Relaxed crystal structures

RbAl(SeO4)2 (P-3m1), relaxed in r2SCAN:
{"group": "P-3m1", "cell": {"a": 5.255, "c": 7.997}, "sites": [["Rb", "1a", 0, 0, 0], ["Al", "1b", 0, 0, 0.5], ["Se", "2d", "1/3", "2/3", 0.2901], ["O", "2d", "1/3", "2/3", 0.0888], ["O", "6i", 0.163, 0.837, 0.3556]]}

RbAlTe2O8 (C2/m), relaxed in r2SCAN:
{"group": "C2/m", "cell": {"a": 10.086, "b": 6.061, "c": 6.357, "beta": 93.69}, "sites": [["Rb", "2d", 0, 0.5, 0.5], ["Al", "2a", 0, 0, 0], ["Te", "4e", 0.25, 0.25, 0], ["O", "4i", 0.1795, 0, 0.1767], ["O", "4i", 0.182, 0.5, 0.1593], ["O", "8j", 0.9138, 0.2221, 0.1487]]}

RbAlW2O8 (P-1), relaxed in r2SCAN:
{"group": "P-1", "cell": {"a": 5.043, "b": 4.766, "c": 7.685, "alpha": 76.69, "beta": 92.59, "gamma": 74.47}, "sites": [["Rb", "1g", 0, 0.5, 0.5], ["Al", "1a", 0, 0, 0], ["W", "2i", 0.4656, 0.2161, 0.1531], ["O", "2i", 0.1742, 0.0739, 0.2024], ["O", "2i", 0.273, 0.6261, 0.03], ["O", "2i", 0.2716, 0.1317, 0.8709], ["O", "2i", 0.5797, 0.2559, 0.3576]]}

RbAlTe2O8 (P-1), relaxed in r2SCAN:
{"group": "P-1", "cell": {"a": 5.067, "b": 4.783, "c": 7.65, "alpha": 79.17, "beta": 92.09, "gamma": 77.93}, "sites": [["Rb", "1g", 0, 0.5, 0.5], ["Al", "1a", 0, 0, 0], ["Te", "2i", 0.4536, 0.2248, 0.1401], ["O", "2i", 0.1503, 0.079, 0.2028], ["O", "2i", 0.2689, 0.6269, 0.0229], ["O", "2i", 0.2948, 0.1364, 0.8874], ["O", "2i", 0.5744, 0.2839, 0.3488]]}

RbAlW2O8 (P-1), relaxed in PBE0:
{"group": "P-1", "cell": {"a": 5.052, "b": 4.792, "c": 7.858, "alpha": 77.75, "beta": 93.75, "gamma": 74.23}, "sites": [["Rb", "1g", 0, 0.5, 0.5], ["Al", "1a", 0, 0, 0], ["W", "2i", 0.469, 0.2207, 0.1482], ["O", "2i", 0.1803, 0.0823, 0.1947], ["O", "2i", 0.2764, 0.6279, 0.0292], ["O", "2i", 0.2682, 0.1259, 0.8734], ["O", "2i", 0.5848, 0.2622, 0.348]]}

RbAlW2O8 (P-3m1), relaxed in PBE0:
{"group": "P-3m1", "cell": {"a": 5.583, "c": 7.729}, "sites": [["Rb", "1a", 0, 0, 0], ["Al", "1b", 0, 0, 0.5], ["W", "2d", "1/3", "2/3", 0.2861], ["O", "2d", "1/3", "2/3", 0.0622], ["O", "6i", 0.1583, 0.8417, 0.3568]]}

RbAlW2O8 (P2), relaxed in r2SCAN:
{"group": "P2", "cell": {"a": 6.459, "b": 5.987, "c": 4.998, "beta": 86.56}, "sites": [["Rb", "1d", 0.5, 0.79, 0.5], ["Al", "1a", 0, 0.5258, 0], ["W", "1a", 0, -0.0122, 0], ["W", "1b", 0, 0.3141, 0.5], ["O", "2e", 0.1578, 0.2842, 0.1621], ["O", "2e", 0.8497, 0.0582, 0.3242], ["O", "2e", 0.8449, 0.5127, 0.3239], ["O", "2e", 0.1706, 0.7763, 0.1135]]}

RbAl(SeO4)2 (C2/m), relaxed in r2SCAN:
{"group": "C2/m", "cell": {"a": 10.784, "b": 7.963, "c": 4.689, "beta": 107.66}, "sites": [["Rb", "2d", 0, 0.5, 0.5], ["Al", "2a", 0, 0, 0], ["Se", "4i", 0.1759, 0, 0.7161], ["O", "8j", 0.0935, 0.1545, 0.8235], ["O", "4i", 0.1496, 0, 0.3505], ["O", "4i", 0.3302, 0, 0.8713]]}

RbAl(SeO4)2 (P-1), relaxed in r2SCAN:
{"group": "P-1", "cell": {"a": 8.931, "b": 5.044, "c": 4.748, "alpha": 63.16, "beta": 97.32, "gamma": 101.91}, "sites": [["Rb", "1e", 0.5, 0.5, 0], ["Al", "1a", 0, 0, 0], ["Se", "2i", 0.2048, 0.0642, 0.6119], ["O", "2i", 0.1163, 0.3097, 0.6453], ["O", "2i", 0.1145, 0.7615, 0.9065], ["O", "2i", 0.1724, 0.0596, 0.2642], ["O", "2i", 0.3889, 0.1234, 0.6646]]}

RbAl(SeO4)2 (C2/m), relaxed in r2SCAN:
{"group": "C2/m", "cell": {"a": 10.376, "b": 8.042, "c": 4.696, "beta": 96.83}, "sites": [["Rb", "2b", 0, 0.5, 0], ["Al", "2a", 0, 0, 0], ["Se", "4i", 0.176, 0, 0.4458], ["O", "8j", 0.0946, 0.153, 0.2564], ["O", "4i", 0.148, 0, 0.783], ["O", "4i", 0.3296, 0, 0.4345]]}

RbAlMo2O8 (C2/m), relaxed in PBEsol:
{"group": "C2/m", "cell": {"a": 11.144, "b": 8.149, "c": 4.914, "beta": 107.98}, "sites": [["Rb", "2d", 0, 0.5, 0.5], ["Al", "2a", 0, 0, 0], ["Mo", "4i", 0.1733, 0, 0.7149], ["O", "8j", 0.0937, 0.1601, 0.8385], ["O", "4i", 0.1358, 0, 0.3324], ["O", "4i", 0.3349, 0, 0.8646]]}

RbAlMo2O8 (P-3m1), relaxed in PBEsol:
{"group": "P-3m1", "cell": {"a": 5.569, "c": 7.478}, "sites": [["Rb", "1a", 0, 0, 0], ["Al", "1b", 0, 0, 0.5], ["Mo", "2d", "1/3", "2/3", 0.2778], ["O", "2d", "1/3", "2/3", 0.0473], ["O", "6i", 0.158, 0.842, 0.3509]]}

RbAl(SeO4)2 (P-1), relaxed in r2SCAN:
{"group": "P-1", "cell": {"a": 7.31, "b": 5.705, "c": 4.695, "alpha": 96.32, "beta": 84.69, "gamma": 103.57}, "sites": [["Rb", "1e", 0.5, 0.5, 0], ["Al", "1a", 0, 0, 0], ["Se", "2i", 0.193, 0.8462, 0.5486], ["O", "2i", 0.2147, 0.1143, 0.7488], ["O", "2i", 0.9907, 0.7191, 0.7285], ["O", "2i", 0.1675, 0.8775, 0.2113], ["O", "2i", 0.3657, 0.7189, 0.558]]}
